Relaxed crystal structures

MgPt6Al8 (R-3), relaxed in r2SCAN:
{"group": "R-3", "cell": {"a": 7.342, "c": 15.582}, "sites": [["Mg", "3a", 0, 0, 0], ["Pt", "18f", 0.0005, 0.3406, 0.9436], ["Al", "6c", 0, 0, 0.3335], ["Al", "18f", 0.0005, 0.3305, 0.1171]]}

ThMg4Al2 (P42/mnm), relaxed in r2SCAN:
{"group": "P4_2/mnm", "cell": {"a": 8.438, "c": 4.473}, "sites": [["Th", "2b", 0, 0, 0.5], ["Mg", "8i", 0.0976, 0.3406, 0], ["Al", "4g", 0.2024, 0.7976, 0]]}

MgPd6Al8 (R-3), relaxed in r2SCAN:
{"group": "R-3", "cell": {"a": 7.358, "c": 15.484}, "sites": [["Mg", "3a", 0, 0, 0], ["Pd", "18f", 0.0003, 0.3395, 0.947], ["Al", "6c", 0, 0, 0.3337], ["Al", "18f", -0.0004, 0.3322, 0.1179]]}

MgAg6Al3 (P21/m), relaxed in r2SCAN:
{"group": "P2_1/m", "cell": {"a": 7.659, "b": 4.61, "c": 10.034, "beta": 109.44}, "sites": [["Mg", "2e", 0.0086, 0.25, 0.6581], ["Ag", "2e", 0.2136, 0.25, 0.9697], ["Ag", "2e", 0.7851, 0.25, 0.3581], ["Ag", "2e", 0.4217, 0.25, 0.7808], ["Ag", "2e", 0.1907, 0.25, 0.4536], ["Ag", "2e", 0.8161, 0.25, 0.8642], ["Ag", "2e", 0.5936, 0.25, 0.5692], ["Al", "2e", 0.6065, 0.25, 0.072], ["Al", "2e", -0.0013, 0.25, 0.1588], ["Al", "2e", 0.3999, 0.25, 0.2743]]}
